Relaxed surfaces of Pt3Co2Ni4 (C2/m)

Miller indices refer to the conventional cell with roughly a = 4.5 Å, b = 7.8 Å, c = 6.4 Å, beta = 88.4°. A slab's termination, or an adsorbate's site, needn't be the most stable one. Unless it was free, the lattice is the bulk crystal's, which may come from another functional.

A (001) slab (4 Co, 8 Ni and 6 Pt atoms, net moment 17.1 μB), relaxed in r2SCAN:
18
Lattice="4.4506 0 0 2.2253 3.9091 0 0 0 24.8925" pbc="T T F"
Pt 1.571 0 7.096
Ni 3.735 1.349 7.17
Ni 1.51 2.56 7.17
Co 2.209 1.345 9.229
Co 4.435 2.564 9.229
Pt 4.437 0 9.259
Pt 2.849 0 11.369
Ni 5.093 1.346 11.37
Ni 2.868 2.563 11.37
Pt 1.311 0 13.523
Ni 3.518 1.346 13.522
Ni 5.743 2.563 13.522
Pt 4.174 0 15.634
Co 1.951 1.345 15.664
Co 4.176 2.564 15.664
Ni 4.876 1.349 17.723
Ni 2.65 2.56 17.723
Pt 2.589 0 17.796

A (001) slab with O added as an adsorbate (12 Co, 24 Ni, 1 O and 18 Pt atoms, net moment 51.7 μB), relaxed in r2SCAN with the first 27 atoms held:
55
Lattice="6.6759 3.9091 0 -6.6759 3.9091 0 0 0 24.8925" pbc="T T F"
Pt -5.105 3.909 5.846
Pt -0.654 3.909 5.846
Pt 3.796 3.909 5.846
Ni -0.716 1.349 5.92
Ni -2.941 2.56 5.92
Ni 1.51 2.56 5.92
Ni -2.941 5.258 5.92
Ni 1.51 5.258 5.92
Ni -0.716 6.469 5.92
Co -2.241 1.345 7.979
Co 2.209 1.345 7.979
Co -0.016 2.564 7.979
Pt -2.239 3.909 8.009
Pt 2.212 3.909 8.009
Pt 6.662 3.909 8.009
Co -0.016 5.254 7.979
Co -2.241 6.473 7.979
Co 2.209 6.473 7.979
Ni 0.643 1.346 10.12
Ni -1.583 2.563 10.12
Ni 2.868 2.563 10.12
Pt -3.827 3.909 10.119
Pt 0.624 3.909 10.119
Pt 5.074 3.909 10.119
Ni -1.583 5.255 10.12
Ni 2.868 5.255 10.12
Ni 0.643 6.472 10.12
Ni -0.932 1.35 12.269
Ni -3.158 2.568 12.281
Ni 1.29 2.565 12.276
Pt -5.358 3.911 12.272
Pt -0.916 3.915 12.276
Pt 3.537 3.912 12.274
Ni -3.158 5.261 12.277
Ni 1.295 5.258 12.268
Ni -0.932 6.473 12.266
Co 1.97 1.326 14.423
Co -0.259 2.573 14.397
Co 4.207 2.559 14.403
Pt -2.496 3.917 14.402
Pt 1.97 3.89 14.395
Pt 6.413 3.909 14.371
Co -0.259 5.245 14.402
Co 4.19 5.254 14.403
Co 1.966 6.482 14.415
Ni 0.435 6.458 16.443
Ni 0.415 1.349 16.458
Ni -1.766 2.547 16.462
Ni 2.648 2.636 16.525
Pt 0.374 3.901 16.529
Pt 4.864 3.949 16.532
Ni 2.657 5.242 16.455
Pt -4.106 3.811 16.627
Ni -1.741 5.265 16.565
O -3.224 5.359 17.653

A (001) slab with O added as an adsorbate (12 Co, 24 Ni, 1 O and 18 Pt atoms, net moment 51.9 μB), relaxed in r2SCAN with the first 27 atoms held:
55
Lattice="6.6759 3.9091 0 -6.6759 3.9091 0 0 0 24.8925" pbc="T T F"
Pt -5.105 3.909 5.846
Pt -0.654 3.909 5.846
Pt 3.796 3.909 5.846
Ni -0.716 1.349 5.92
Ni -2.941 2.56 5.92
Ni 1.51 2.56 5.92
Ni -2.941 5.258 5.92
Ni 1.51 5.258 5.92
Ni -0.716 6.469 5.92
Co -2.241 1.345 7.979
Co 2.209 1.345 7.979
Co -0.016 2.564 7.979
Pt -2.239 3.909 8.009
Pt 2.212 3.909 8.009
Pt 6.662 3.909 8.009
Co -0.016 5.254 7.979
Co -2.241 6.473 7.979
Co 2.209 6.473 7.979
Ni 0.643 1.346 10.12
Ni -1.583 2.563 10.12
Ni 2.868 2.563 10.12
Pt -3.827 3.909 10.119
Pt 0.624 3.909 10.119
Pt 5.074 3.909 10.119
Ni -1.583 5.255 10.12
Ni 2.868 5.255 10.12
Ni 0.643 6.472 10.12
Ni -0.935 1.344 12.276
Ni -3.163 2.565 12.276
Ni 1.29 2.567 12.274
Pt -5.37 3.908 12.275
Pt -0.918 3.908 12.269
Pt 3.532 3.906 12.272
Ni -3.163 5.255 12.276
Ni 1.288 5.257 12.273
Ni -0.937 6.471 12.269
Co 1.961 1.345 14.389
Co -0.269 2.557 14.404
Co 4.177 2.575 14.419
Pt -2.484 3.898 14.397
Pt 1.964 3.93 14.402
Pt 6.39 3.896 14.393
Co 4.195 5.25 14.378
Co -0.268 5.251 14.391
Co 1.964 6.477 14.418
Ni 0.444 1.377 16.44
Ni 2.64 2.556 16.452
Pt -4.115 3.947 16.523
Pt 0.341 3.91 16.526
Ni -1.8 5.276 16.456
Ni 0.427 6.464 16.459
Ni -1.836 2.634 16.573
Pt 4.89 3.865 16.621
Ni 2.584 5.221 16.564
O 4.006 5.372 17.715

A (001) slab with O added as an adsorbate (12 Co, 24 Ni, 1 O and 18 Pt atoms, net moment 51.8 μB), relaxed in r2SCAN with the first 27 atoms held:
55
Lattice="6.6759 3.9091 0 -6.6759 3.9091 0 0 0 24.8925" pbc="T T F"
Pt -5.105 3.909 5.846
Pt -0.654 3.909 5.846
Pt 3.796 3.909 5.846
Ni -0.716 1.349 5.92
Ni -2.941 2.56 5.92
Ni 1.51 2.56 5.92
Ni -2.941 5.258 5.92
Ni 1.51 5.258 5.92
Ni -0.716 6.469 5.92
Co -2.241 1.345 7.979
Co 2.209 1.345 7.979
Co -0.016 2.564 7.979
Pt -2.239 3.909 8.009
Pt 2.212 3.909 8.009
Pt 6.662 3.909 8.009
Co -0.016 5.254 7.979
Co -2.241 6.473 7.979
Co 2.209 6.473 7.979
Ni 0.643 1.346 10.12
Ni -1.583 2.563 10.12
Ni 2.868 2.563 10.12
Pt -3.827 3.909 10.119
Pt 0.624 3.909 10.119
Pt 5.074 3.909 10.119
Ni -1.583 5.255 10.12
Ni 2.868 5.255 10.12
Ni 0.643 6.472 10.12
Ni -0.942 1.351 12.275
Ni -3.164 2.56 12.271
Ni 1.286 2.558 12.267
Pt -5.365 3.909 12.275
Pt -0.915 3.909 12.277
Pt 3.535 3.909 12.268
Ni -3.164 5.258 12.271
Ni 1.286 5.26 12.267
Ni -0.942 6.467 12.275
Co 1.931 1.34 14.428
Co -0.284 2.552 14.424
Co 4.171 2.582 14.427
Pt -2.514 3.909 14.364
Pt 1.932 3.909 14.357
Pt 6.385 3.909 14.376
Co 4.171 5.237 14.427
Co -0.284 5.266 14.424
Co 1.931 6.478 14.428
Ni 2.652 2.576 16.441
Ni 2.652 5.242 16.441
Ni -1.808 2.595 16.467
Pt -4.026 3.909 16.544
Pt 0.37 3.909 16.521
Ni -1.808 5.223 16.467
Ni 0.46 1.377 16.564
Pt 4.755 3.909 16.619
Ni 0.46 6.441 16.564
O 6.547 3.909 17.639
